Relaxed structures from a DFT study of the reaction Cl* + H* → HCl(g) (recombinative desorption) at neighbouring atoms of two dimers in one row (Si-Cl and Ge-H) on otherwise clean Si0.75Ge0.25(001)-2×1, strained to the lattice of Si (−1.0%)

They can include metastable forms and reference structures, such as a clean host or a free molecule. Learned potentials proposed many of the starting structures, and made any amorphous part.

A slab (ClGe29H33Si83), relaxed in r2SCAN+rVV10 with the first 64 atoms held:
146
Lattice="15.3748 0 0 0 15.3748 0 0 0 22.5" pbc="T T F"
H 1.922 0.796 6.033
H 5.766 0.796 6.033
H 9.609 0.796 6.033
H 13.453 0.758 6
H 1.922 3.047 6.033
H 5.766 3.047 6.033
H 9.609 3.047 6.033
H 13.453 3.085 6
H 1.922 4.64 6.033
H 5.766 4.64 6.033
H 9.609 4.602 6
H 13.453 4.602 6
H 1.922 6.891 6.033
H 5.766 6.891 6.033
H 9.609 6.929 6
H 13.453 6.929 6
H 1.922 8.446 6
H 5.766 8.483 6.033
H 9.609 8.483 6.033
H 13.453 8.483 6.033
H 5.766 10.735 6.033
H 9.609 10.735 6.033
H 13.453 10.735 6.033
H 1.922 10.773 6
H 1.922 12.327 6.033
H 5.766 12.327 6.033
H 9.609 12.327 6.033
H 13.453 12.327 6.033
H 1.922 14.579 6.033
H 5.766 14.579 6.033
H 9.609 14.579 6.033
H 13.453 14.579 6.033
Si 1.922 1.922 7.009
Si 5.766 1.922 7.009
Si 9.609 1.922 7.009
Ge 13.453 1.922 7.009
Si 1.922 5.766 7.009
Si 5.766 5.766 7.009
Ge 9.609 5.766 7.009
Ge 13.453 5.766 7.009
Ge 1.922 9.609 7.009
Si 5.766 9.609 7.009
Si 9.609 9.609 7.009
Si 13.453 9.609 7.009
Si 1.922 13.453 7.009
Si 5.766 13.453 7.009
Si 9.609 13.453 7.009
Si 13.453 13.453 7.009
Si 0 1.922 8.391
Ge 3.844 1.922 8.391
Si 7.687 1.922 8.391
Si 11.531 1.922 8.391
Ge 0 5.766 8.391
Si 3.844 5.766 8.391
Si 7.687 5.766 8.391
Si 11.531 5.766 8.391
Si 0 9.609 8.391
Si 3.844 9.609 8.391
Si 7.687 9.609 8.391
Si 11.531 9.609 8.391
Ge 0 13.453 8.391
Ge 3.844 13.453 8.391
Si 7.687 13.453 8.391
Si 11.531 13.453 8.391
Si 7.648 3.844 9.74
Si 11.597 3.845 9.745
Si 3.857 7.689 9.749
Si 7.685 11.527 9.735
Si 11.556 11.528 9.745
Si 7.633 0 9.761
Ge 11.547 0 9.792
Si 15.332 0.028 9.77
Si 15.351 3.817 9.781
Si 3.879 3.866 9.765
Ge 7.651 7.695 9.813
Ge 11.547 7.692 9.782
Si 15.366 7.711 9.76
Si 0.005 11.503 9.761
Si 3.879 11.509 9.757
Ge 3.857 15.371 9.845
Si 1.937 3.84 11.044
Si 1.918 7.691 11.049
Si 1.947 11.517 11.042
Si 9.616 11.515 11.039
Si 9.555 0.008 11.078
Ge 9.623 3.866 11.06
Si 9.622 7.712 11.145
Si 1.857 15.373 11.102
Si 13.47 0.025 11.231
Si 5.774 3.844 11.181
Si 13.464 3.822 11.223
Si 5.703 7.68 11.218
Ge 13.472 11.515 11.223
Ge 5.792 11.551 11.22
Ge 13.491 7.685 11.255
Si 5.782 15.355 11.259
Si 1.904 1.934 12.399
Si 9.601 1.913 12.427
Si 1.906 5.762 12.376
Si 9.677 5.792 12.443
Si 1.927 9.611 12.391
Si 1.925 13.425 12.394
Si 9.532 13.435 12.35
Si 9.623 9.66 12.466
Si 13.412 1.92 12.644
Ge 5.716 5.747 12.645
Si 13.542 13.484 12.595
Ge 5.723 1.94 12.658
Ge 13.429 5.718 12.725
Ge 5.741 9.575 12.683
Si 13.474 9.606 12.693
Si 5.773 13.473 12.681
Ge 11.501 13.463 13.845
Si 11.427 2.037 13.95
Si 3.689 2.079 13.943
Si 3.685 5.648 13.939
Si 0.128 5.871 13.94
Si 0.113 9.501 13.93
Si 7.794 9.55 13.933
Si 3.749 13.322 13.909
Si 0.114 13.543 13.94
Si 7.793 13.531 13.92
Ge 0.051 1.829 13.976
Ge 7.772 1.807 14.008
Si 11.387 5.752 14.012
Ge 7.793 5.851 13.953
Si 11.501 9.402 13.983
Si 3.705 9.707 13.96
Si 10.456 0.048 14.669
Si 1.015 3.866 14.718
Si 2.825 7.683 14.676
Si 10.687 11.426 14.676
Si 0.978 11.522 14.686
Ge 2.861 15.368 14.729
Ge 8.779 3.834 14.853
Ge 8.305 11.538 15.124
Si 8.538 7.733 15.208
Si 3.235 3.86 15.439
Si 11.085 3.859 15.433
Si 0.611 7.689 15.396
Si 8.267 15.295 15.435
Ge 3.266 11.536 15.537
Si 0.569 15.331 15.454
Ge 11 7.618 15.553
H 8.02 11.56 16.628
Cl 7.549 7.762 17.048

A slab (ClGe29H33Si83), relaxed in r2SCAN+rVV10 with the first 64 atoms held:
146
Lattice="15.3748 0 0 0 15.3748 0 0 0 22.5" pbc="T T F"
H 1.922 0.796 6.033
H 5.766 0.796 6.033
H 9.609 0.796 6.033
H 13.453 0.758 6
H 1.922 3.047 6.033
H 5.766 3.047 6.033
H 9.609 3.047 6.033
H 13.453 3.085 6
H 1.922 4.64 6.033
H 5.766 4.64 6.033
H 9.609 4.602 6
H 13.453 4.602 6
H 1.922 6.891 6.033
H 5.766 6.891 6.033
H 9.609 6.929 6
H 13.453 6.929 6
H 1.922 8.446 6
H 5.766 8.483 6.033
H 9.609 8.483 6.033
H 13.453 8.483 6.033
H 5.766 10.735 6.033
H 9.609 10.735 6.033
H 13.453 10.735 6.033
H 1.922 10.773 6
H 1.922 12.327 6.033
H 5.766 12.327 6.033
H 9.609 12.327 6.033
H 13.453 12.327 6.033
H 1.922 14.579 6.033
H 5.766 14.579 6.033
H 9.609 14.579 6.033
H 13.453 14.579 6.033
Si 1.922 1.922 7.009
Si 5.766 1.922 7.009
Si 9.609 1.922 7.009
Ge 13.453 1.922 7.009
Si 1.922 5.766 7.009
Si 5.766 5.766 7.009
Ge 9.609 5.766 7.009
Ge 13.453 5.766 7.009
Ge 1.922 9.609 7.009
Si 5.766 9.609 7.009
Si 9.609 9.609 7.009
Si 13.453 9.609 7.009
Si 1.922 13.453 7.009
Si 5.766 13.453 7.009
Si 9.609 13.453 7.009
Si 13.453 13.453 7.009
Si 0 1.922 8.391
Ge 3.844 1.922 8.391
Si 7.687 1.922 8.391
Si 11.531 1.922 8.391
Ge 0 5.766 8.391
Si 3.844 5.766 8.391
Si 7.687 5.766 8.391
Si 11.531 5.766 8.391
Si 0 9.609 8.391
Si 3.844 9.609 8.391
Si 7.687 9.609 8.391
Si 11.531 9.609 8.391
Ge 0 13.453 8.391
Ge 3.844 13.453 8.391
Si 7.687 13.453 8.391
Si 11.531 13.453 8.391
Si 7.604 3.848 9.743
Si 11.555 3.841 9.743
Si 3.894 7.688 9.745
Si 7.658 11.527 9.742
Si 11.538 11.528 9.737
Ge 3.896 0.001 9.832
Si 7.672 -0.001 9.761
Ge 11.582 0 9.796
Si 15.358 0.028 9.769
Si 15.32 3.816 9.775
Si 3.84 3.868 9.773
Si 0.028 7.712 9.762
Ge 7.679 7.688 9.808
Ge 11.577 7.689 9.789
Si 3.841 11.509 9.76
Si 15.35 11.506 9.762
Si 1.967 7.693 11.046
Si 9.599 11.495 11.03
Si 1.903 0.012 11.078
Si 1.886 3.841 11.056
Ge 9.572 3.85 11.059
Si 9.649 7.679 11.147
Si 1.905 11.528 11.053
Si 9.597 15.371 11.089
Si 13.511 0.019 11.242
Si 13.421 3.812 11.203
Si 5.724 3.862 11.196
Si 5.744 7.674 11.218
Ge 5.746 11.546 11.222
Ge 13.436 11.526 11.224
Si 5.825 15.372 11.243
Ge 13.536 7.698 11.259
Si 1.903 1.925 12.399
Si 9.586 1.903 12.436
Si 1.911 5.768 12.382
Si 1.923 9.611 12.392
Si 9.624 9.632 12.441
Si 9.59 13.408 12.353
Si 1.918 13.459 12.383
Si 9.615 5.762 12.467
Ge 5.721 1.942 12.649
Si 13.406 1.925 12.637
Si 13.521 13.483 12.622
Ge 13.459 5.71 12.694
Ge 5.75 5.765 12.68
Ge 5.747 9.572 12.685
Si 13.479 9.619 12.696
Si 5.741 13.487 12.65
Si 3.688 1.832 13.942
Si 11.415 1.849 13.927
Si 3.699 5.876 13.942
Si 7.806 9.562 13.923
Si 0.119 9.725 13.938
Si 0.116 13.336 13.924
Si 7.767 13.458 13.861
Si 3.73 13.601 13.908
Ge 11.484 13.583 13.898
Ge 0.041 2.029 13.968
Ge 7.739 2.097 14.045
Si 0.137 5.649 13.954
Ge 7.816 5.749 14.023
Si 11.431 5.856 13.985
Si 11.485 9.447 13.957
Si 3.705 9.451 13.957
Si 8.703 0.057 14.666
Si 2.822 3.858 14.678
Si 10.545 3.859 14.719
Si 0.991 7.689 14.677
Ge 2.87 11.534 14.732
Si 10.758 11.493 14.682
Si 0.98 15.355 14.696
Ge 8.377 11.535 15.133
Si 8.483 7.719 15.188
Si 10.919 0.035 15.4
Si 3.2 7.665 15.425
Si 0.57 11.536 15.424
Ge 3.266 0.01 15.538
Si 0.622 3.873 15.459
Ge 10.961 7.675 15.564
Ge 8.297 3.905 15.671
H 8.022 11.585 16.62
Cl 7.539 7.804 17.051

A slab (ClGe29H33Si83), relaxed in r2SCAN+rVV10 with the first 64 atoms held:
146
Lattice="15.3748 0 0 0 15.3748 0 0 0 25" pbc="T T F"
H 1.922 0.796 6.033
H 5.766 0.796 6.033
H 9.609 0.796 6.033
H 13.453 0.758 6
H 1.922 3.047 6.033
H 5.766 3.047 6.033
H 9.609 3.047 6.033
H 13.453 3.085 6
H 1.922 4.64 6.033
H 5.766 4.64 6.033
H 9.609 4.602 6
H 13.453 4.602 6
H 1.922 6.891 6.033
H 5.766 6.891 6.033
H 9.609 6.929 6
H 13.453 6.929 6
H 1.922 8.446 6
H 5.766 8.483 6.033
H 9.609 8.483 6.033
H 13.453 8.483 6.033
H 5.766 10.735 6.033
H 9.609 10.735 6.033
H 13.453 10.735 6.033
H 1.922 10.773 6
H 1.922 12.327 6.033
H 5.766 12.327 6.033
H 9.609 12.327 6.033
H 13.453 12.327 6.033
H 1.922 14.579 6.033
H 5.766 14.579 6.033
H 9.609 14.579 6.033
H 13.453 14.579 6.033
Si 1.922 1.922 7.009
Si 5.766 1.922 7.009
Si 9.609 1.922 7.009
Ge 13.453 1.922 7.009
Si 1.922 5.766 7.009
Si 5.766 5.766 7.009
Ge 9.609 5.766 7.009
Ge 13.453 5.766 7.009
Ge 1.922 9.609 7.009
Si 5.766 9.609 7.009
Si 9.609 9.609 7.009
Si 13.453 9.609 7.009
Si 1.922 13.453 7.009
Si 5.766 13.453 7.009
Si 9.609 13.453 7.009
Si 13.453 13.453 7.009
Si 0 1.922 8.391
Ge 3.844 1.922 8.391
Si 7.687 1.922 8.391
Si 11.531 1.922 8.391
Ge 0 5.766 8.391
Si 3.844 5.766 8.391
Si 7.687 5.766 8.391
Si 11.531 5.766 8.391
Si 0 9.609 8.391
Si 3.844 9.609 8.391
Si 7.687 9.609 8.391
Si 11.531 9.609 8.391
Ge 0 13.453 8.391
Ge 3.844 13.453 8.391
Si 7.687 13.453 8.391
Si 11.531 13.453 8.391
Si 7.604 3.848 9.742
Si 11.554 3.841 9.743
Si 3.895 7.688 9.745
Si 7.659 11.527 9.742
Si 11.538 11.528 9.737
Ge 3.897 0.001 9.833
Si 7.672 -0.001 9.761
Ge 11.582 0 9.796
Si 15.358 0.028 9.769
Si 15.319 3.816 9.775
Si 3.841 3.868 9.773
Si 0.028 7.712 9.762
Ge 7.679 7.688 9.808
Ge 11.577 7.689 9.789
Si 3.841 11.509 9.76
Si 15.35 11.506 9.762
Si 1.968 7.693 11.046
Si 9.599 11.495 11.03
Si 1.904 0.013 11.078
Si 1.886 3.841 11.055
Ge 9.571 3.848 11.059
Si 9.649 7.678 11.147
Si 1.904 11.529 11.054
Si 9.598 15.37 11.088
Si 13.511 0.019 11.241
Si 13.421 3.812 11.203
Si 5.725 3.862 11.196
Si 5.745 7.674 11.218
Ge 5.747 11.546 11.222
Ge 13.436 11.526 11.223
Si 5.826 15.372 11.243
Ge 13.537 7.698 11.259
Si 1.904 1.927 12.399
Si 9.588 1.901 12.439
Si 1.911 5.768 12.382
Si 1.924 9.611 12.393
Si 9.625 9.632 12.44
Si 9.591 13.408 12.354
Si 1.918 13.46 12.383
Si 9.614 5.761 12.467
Si 13.407 1.924 12.637
Si 13.52 13.483 12.621
Ge 5.723 1.943 12.65
Ge 13.458 5.71 12.694
Ge 5.751 5.764 12.68
Ge 5.748 9.573 12.685
Si 13.479 9.619 12.696
Si 5.742 13.487 12.651
Si 3.689 1.832 13.942
Si 11.418 1.846 13.929
Si 3.699 5.875 13.94
Si 7.808 9.564 13.924
Si 0.118 9.724 13.938
Si 0.114 13.338 13.924
Si 7.769 13.459 13.863
Si 3.731 13.6 13.908
Ge 11.485 13.584 13.898
Ge 0.042 2.03 13.967
Ge 7.741 2.1 14.048
Si 0.137 5.649 13.954
Ge 7.817 5.749 14.025
Si 11.431 5.857 13.985
Si 11.485 9.447 13.955
Si 3.706 9.452 13.958
Si 8.704 0.059 14.666
Si 2.82 3.857 14.676
Si 10.549 3.858 14.721
Si 0.992 7.689 14.675
Ge 2.871 11.534 14.732
Si 10.762 11.494 14.685
Si 0.982 15.356 14.693
Ge 8.381 11.536 15.136
Si 8.485 7.72 15.188
Si 10.919 0.034 15.403
Si 3.2 7.664 15.423
Si 0.57 11.537 15.422
Ge 3.268 0.009 15.536
Si 0.621 3.873 15.459
Ge 10.963 7.677 15.564
Ge 8.3 3.908 15.674
H 8.034 11.584 16.624
Cl 7.542 7.804 17.052

A slab (Ge29H32Si83), relaxed in r2SCAN+rVV10 with the first 64 atoms held:
144
Lattice="15.3748 0 0 0 15.3748 0 0 0 25" pbc="T T F"
H 1.922 0.796 6.033
H 5.766 0.796 6.033
H 9.609 0.796 6.033
H 13.453 0.758 6
H 1.922 3.047 6.033
H 5.766 3.047 6.033
H 9.609 3.047 6.033
H 13.453 3.085 6
H 1.922 4.64 6.033
H 5.766 4.64 6.033
H 9.609 4.602 6
H 13.453 4.602 6
H 1.922 6.891 6.033
H 5.766 6.891 6.033
H 9.609 6.929 6
H 13.453 6.929 6
H 1.922 8.446 6
H 5.766 8.483 6.033
H 9.609 8.483 6.033
H 13.453 8.483 6.033
H 5.766 10.735 6.033
H 9.609 10.735 6.033
H 13.453 10.735 6.033
H 1.922 10.773 6
H 1.922 12.327 6.033
H 5.766 12.327 6.033
H 9.609 12.327 6.033
H 13.453 12.327 6.033
H 1.922 14.579 6.033
H 5.766 14.579 6.033
H 9.609 14.579 6.033
H 13.453 14.579 6.033
Si 1.922 1.922 7.009
Si 5.766 1.922 7.009
Si 9.609 1.922 7.009
Ge 13.453 1.922 7.009
Si 1.922 5.766 7.009
Si 5.766 5.766 7.009
Ge 9.609 5.766 7.009
Ge 13.453 5.766 7.009
Ge 1.922 9.609 7.009
Si 5.766 9.609 7.009
Si 9.609 9.609 7.009
Si 13.453 9.609 7.009
Si 1.922 13.453 7.009
Si 5.766 13.453 7.009
Si 9.609 13.453 7.009
Si 13.453 13.453 7.009
Si 0 1.922 8.391
Ge 3.844 1.922 8.391
Si 7.687 1.922 8.391
Si 11.531 1.922 8.391
Ge 0 5.766 8.391
Si 3.844 5.766 8.391
Si 7.687 5.766 8.391
Si 11.531 5.766 8.391
Si 0 9.609 8.391
Si 3.844 9.609 8.391
Si 7.687 9.609 8.391
Si 11.531 9.609 8.391
Ge 0 13.453 8.391
Ge 3.844 13.453 8.391
Si 7.687 13.453 8.391
Si 11.531 13.453 8.391
Si 7.602 3.848 9.738
Si 11.557 3.845 9.742
Si 3.895 7.69 9.747
Si 7.652 11.528 9.741
Si 11.532 11.529 9.739
Si 7.678 0 9.763
Ge 11.586 -0.001 9.797
Si 15.36 0.026 9.773
Si 15.321 3.816 9.774
Si 3.838 3.867 9.769
Si 0.024 7.714 9.763
Ge 7.676 7.685 9.799
Ge 11.58 7.687 9.786
Si 3.84 11.51 9.763
Si 15.347 11.507 9.763
Ge 3.908 15.372 9.839
Si 1.965 7.698 11.045
Si 9.589 11.517 11.028
Si 1.91 0.011 11.079
Si 1.886 3.839 11.054
Ge 9.569 3.848 11.053
Si 9.642 7.688 11.13
Si 1.902 11.534 11.055
Si 9.603 15.367 11.089
Si 13.512 0.008 11.247
Si 5.723 3.848 11.189
Si 13.423 3.808 11.203
Si 5.751 7.691 11.217
Ge 13.433 11.529 11.224
Ge 5.744 11.556 11.228
Ge 13.533 7.709 11.265
Si 5.839 15.356 11.258
Si 1.909 1.926 12.4
Si 9.591 1.909 12.429
Si 1.91 5.769 12.375
Si 1.924 9.615 12.393
Si 9.626 9.631 12.418
Si 9.586 13.42 12.376
Si 1.922 13.462 12.392
Si 9.624 5.771 12.458
Si 13.412 1.919 12.633
Ge 5.726 5.765 12.649
Si 13.505 13.473 12.638
Ge 5.729 1.936 12.652
Ge 13.473 5.712 12.688
Ge 5.771 9.584 12.693
Si 13.47 9.63 12.706
Si 5.786 13.477 12.687
Si 3.696 1.825 13.945
Si 11.425 1.827 13.922
Si 3.693 5.873 13.936
Si 3.715 9.461 13.95
Si 11.457 9.51 13.947
Si 0.117 9.728 13.942
Si 0.109 13.33 13.929
Si 7.804 13.335 13.935
Ge 11.471 13.547 13.925
Si 3.747 13.597 13.908
Ge 0.047 2.024 13.964
Ge 7.758 2.045 14.034
Si 0.145 5.647 13.956
Ge 7.766 5.683 14.031
Si 11.446 5.849 13.975
Si 7.822 9.728 13.963
Si 2.828 3.849 14.677
Si 10.574 3.84 14.715
Si 0.994 7.693 14.674
Si 8.703 7.728 14.709
Ge 2.875 11.539 14.734
Si 10.562 11.508 14.703
Si 0.975 15.346 14.699
Si 8.694 15.357 14.662
Si 10.913 0.022 15.401
Si 3.205 7.67 15.413
Si 0.574 11.535 15.43
Ge 3.263 0.002 15.536
Si 0.629 3.868 15.458
Ge 10.99 7.695 15.541
Ge 8.274 11.543 15.562
Ge 8.318 3.856 15.677

A slab (Ge29H32Si83), relaxed in r2SCAN+rVV10 with the first 64 atoms held:
144
Lattice="15.3748 0 0 0 15.3748 0 0 0 25" pbc="T T F"
H 1.922 0.796 6.033
H 5.766 0.796 6.033
H 9.609 0.796 6.033
H 13.453 0.758 6
H 1.922 3.047 6.033
H 5.766 3.047 6.033
H 9.609 3.047 6.033
H 13.453 3.085 6
H 1.922 4.64 6.033
H 5.766 4.64 6.033
H 9.609 4.602 6
H 13.453 4.602 6
H 1.922 6.891 6.033
H 5.766 6.891 6.033
H 9.609 6.929 6
H 13.453 6.929 6
H 1.922 8.446 6
H 5.766 8.483 6.033
H 9.609 8.483 6.033
H 13.453 8.483 6.033
H 5.766 10.735 6.033
H 9.609 10.735 6.033
H 13.453 10.735 6.033
H 1.922 10.773 6
H 1.922 12.327 6.033
H 5.766 12.327 6.033
H 9.609 12.327 6.033
H 13.453 12.327 6.033
H 1.922 14.579 6.033
H 5.766 14.579 6.033
H 9.609 14.579 6.033
H 13.453 14.579 6.033
Si 1.922 1.922 7.009
Si 5.766 1.922 7.009
Si 9.609 1.922 7.009
Ge 13.453 1.922 7.009
Si 1.922 5.766 7.009
Si 5.766 5.766 7.009
Ge 9.609 5.766 7.009
Ge 13.453 5.766 7.009
Ge 1.922 9.609 7.009
Si 5.766 9.609 7.009
Si 9.609 9.609 7.009
Si 13.453 9.609 7.009
Si 1.922 13.453 7.009
Si 5.766 13.453 7.009
Si 9.609 13.453 7.009
Si 13.453 13.453 7.009
Si 0 1.922 8.391
Ge 3.844 1.922 8.391
Si 7.687 1.922 8.391
Si 11.531 1.922 8.391
Ge 0 5.766 8.391
Si 3.844 5.766 8.391
Si 7.687 5.766 8.391
Si 11.531 5.766 8.391
Si 0 9.609 8.391
Si 3.844 9.609 8.391
Si 7.687 9.609 8.391
Si 11.531 9.609 8.391
Ge 0 13.453 8.391
Ge 3.844 13.453 8.391
Si 7.687 13.453 8.391
Si 11.531 13.453 8.391
Si 7.647 3.847 9.739
Si 11.605 3.844 9.738
Si 7.697 11.529 9.738
Si 11.572 11.53 9.741
Si 7.633 0.001 9.761
Ge 11.549 -0.001 9.794
Si 15.323 0.025 9.778
Si 15.36 3.817 9.773
Si 3.885 3.867 9.768
Si 3.849 7.69 9.75
Ge 7.622 7.685 9.797
Ge 11.527 7.689 9.782
Si 15.35 7.715 9.766
Si 0.013 11.506 9.76
Si 3.89 11.508 9.763
Ge 3.855 15.37 9.847
Si 1.94 3.838 11.044
Ge 9.631 3.849 11.045
Si 1.907 7.696 11.047
Si 1.956 11.519 11.043
Si 9.635 11.529 11.032
Si 9.579 7.695 11.121
Si 1.854 15.37 11.105
Si 9.554 15.373 11.074
Si 5.78 3.849 11.192
Si 13.475 3.811 11.207
Si 5.692 7.686 11.226
Ge 5.809 11.548 11.23
Ge 13.487 11.536 11.225
Si 13.461 0.013 11.25
Ge 13.464 7.714 11.263
Si 5.782 15.352 11.259
Si 1.906 1.933 12.4
Si 9.61 1.907 12.411
Si 1.899 5.764 12.368
Si 9.624 5.776 12.437
Si 1.926 9.612 12.393
Si 9.627 9.635 12.409
Si 1.931 13.424 12.401
Si 9.605 13.441 12.372
Si 13.413 1.925 12.643
Si 13.506 13.482 12.642
Ge 5.727 1.936 12.657
Ge 13.459 5.719 12.69
Ge 5.714 5.757 12.662
Ge 5.763 9.58 12.704
Si 13.459 9.635 12.706
Si 5.79 13.471 12.688
Si 11.425 2.044 13.934
Si 3.692 2.077 13.942
Si 3.671 5.652 13.938
Si 0.133 5.873 13.944
Si 0.108 9.519 13.929
Si 11.442 9.763 13.939
Si 3.761 13.322 13.915
Ge 11.476 13.356 13.932
Si 0.112 13.543 13.94
Si 7.82 13.565 13.924
Ge 0.051 1.829 13.975
Ge 7.782 1.791 13.989
Si 11.421 5.611 13.969
Ge 7.779 5.911 14.001
Si 7.827 9.469 13.96
Si 3.708 9.706 13.964
Si 10.542 0.022 14.67
Si 1.014 3.863 14.719
Si 2.808 7.688 14.672
Si 0.986 11.533 14.694
Ge 2.865 15.367 14.73
Ge 8.72 3.846 14.844
Ge 10.591 7.696 14.762
Ge 8.693 11.521 14.754
Si 3.233 3.862 15.437
Si 0.594 7.701 15.395
Si 8.339 15.314 15.442
Si 11.039 3.82 15.476
Si 8.305 7.739 15.499
Ge 3.274 11.536 15.542
Si 10.995 11.529 15.475
Si 0.574 15.331 15.451

A slab (ClGe29H35Si83), relaxed in r2SCAN+rVV10 with the first 64 atoms held:
148
Lattice="15.3748 0 0 0 15.3748 0 0 0 25" pbc="T T F"
H 1.922 0.796 6.033
H 5.766 0.796 6.033
H 9.609 0.796 6.033
H 13.453 0.758 6
H 1.922 3.047 6.033
H 5.766 3.047 6.033
H 9.609 3.047 6.033
H 13.453 3.085 6
H 1.922 4.64 6.033
H 5.766 4.64 6.033
H 9.609 4.602 6
H 13.453 4.602 6
H 1.922 6.891 6.033
H 5.766 6.891 6.033
H 9.609 6.929 6
H 13.453 6.929 6
H 1.922 8.446 6
H 5.766 8.483 6.033
H 9.609 8.483 6.033
H 13.453 8.483 6.033
H 5.766 10.735 6.033
H 9.609 10.735 6.033
H 13.453 10.735 6.033
H 1.922 10.773 6
H 1.922 12.327 6.033
H 5.766 12.327 6.033
H 9.609 12.327 6.033
H 13.453 12.327 6.033
H 1.922 14.579 6.033
H 5.766 14.579 6.033
H 9.609 14.579 6.033
H 13.453 14.579 6.033
Si 1.922 1.922 7.009
Si 5.766 1.922 7.009
Si 9.609 1.922 7.009
Ge 13.453 1.922 7.009
Si 1.922 5.766 7.009
Si 5.766 5.766 7.009
Ge 9.609 5.766 7.009
Ge 13.453 5.766 7.009
Ge 1.922 9.609 7.009
Si 5.766 9.609 7.009
Si 9.609 9.609 7.009
Si 13.453 9.609 7.009
Si 1.922 13.453 7.009
Si 5.766 13.453 7.009
Si 9.609 13.453 7.009
Si 13.453 13.453 7.009
Si 0 1.922 8.391
Ge 3.844 1.922 8.391
Si 7.687 1.922 8.391
Si 11.531 1.922 8.391
Ge 0 5.766 8.391
Si 3.844 5.766 8.391
Si 7.687 5.766 8.391
Si 11.531 5.766 8.391
Si 0 9.609 8.391
Si 3.844 9.609 8.391
Si 7.687 9.609 8.391
Si 11.531 9.609 8.391
Ge 0 13.453 8.391
Ge 3.844 13.453 8.391
Si 7.687 13.453 8.391
Si 11.531 13.453 8.391
Si 7.607 3.848 9.742
Si 11.558 3.841 9.74
Si 3.89 7.689 9.747
Si 7.662 11.527 9.741
Si 11.539 11.528 9.737
Ge 3.902 0 9.837
Si 7.678 0.003 9.764
Ge 11.58 0.001 9.8
Si 15.354 0.026 9.776
Si 15.326 3.814 9.772
Si 3.843 3.866 9.771
Si 0.021 7.714 9.765
Ge 7.665 7.684 9.794
Ge 11.569 7.688 9.785
Si 3.841 11.51 9.763
Si 15.351 11.508 9.763
Si 1.962 7.695 11.048
Si 9.6 11.51 11.029
Si 1.906 0.01 11.08
Si 1.89 3.839 11.054
Ge 9.577 3.837 11.057
Si 9.627 7.689 11.122
Si 1.904 11.531 11.057
Si 9.598 15.37 11.097
Si 13.427 3.801 11.196
Si 5.727 3.854 11.195
Si 5.744 7.68 11.219
Ge 13.44 11.537 11.225
Ge 5.751 11.553 11.221
Si 13.505 0.006 11.256
Ge 13.522 7.714 11.262
Si 5.835 15.365 11.251
Si 1.91 1.926 12.399
Si 1.912 5.767 12.378
Si 9.598 5.77 12.429
Si 1.926 9.612 12.396
Si 9.635 9.623 12.406
Si 9.621 13.419 12.361
Si 1.921 13.461 12.391
Si 9.596 1.906 12.451
Si 13.411 1.921 12.641
Ge 5.732 1.939 12.658
Ge 13.488 5.707 12.67
Ge 5.74 5.76 12.667
Ge 5.758 9.583 12.685
Si 13.476 9.633 12.703
Si 5.769 13.481 12.668
Si 13.49 13.477 12.654
Si 3.695 1.83 13.945
Si 11.436 5.753 13.916
Si 3.696 5.873 13.939
Si 7.831 9.623 13.909
Si 11.446 9.627 13.911
Si 0.119 9.731 13.943
Si 0.107 13.336 13.927
Si 7.809 13.435 13.876
Ge 11.438 13.509 13.918
Si 3.744 13.599 13.908
Si 11.432 1.819 13.952
Ge 0.049 2.026 13.966
Si 0.147 5.646 13.958
Ge 7.808 5.708 14.006
Si 3.712 9.457 13.956
Ge 7.756 2.069 14.059
Si 8.739 0.034 14.686
Si 2.822 3.853 14.677
Si 0.991 7.694 14.676
Ge 2.878 11.539 14.735
Si 0.982 15.349 14.697
Si 10.519 3.795 14.754
Si 8.385 7.718 15.14
Ge 10.825 7.692 15.185
Ge 8.448 11.542 15.193
Si 10.887 11.536 15.153
Si 3.201 7.666 15.419
Si 0.579 11.541 15.427
Si 10.949 15.372 15.397
Ge 3.269 0.006 15.537
Si 0.622 3.868 15.465
Ge 8.269 3.891 15.689
H 11.427 11.53 16.543
H 11.396 7.678 16.608
H 7.852 11.568 16.604
Cl 7.604 7.796 17.066
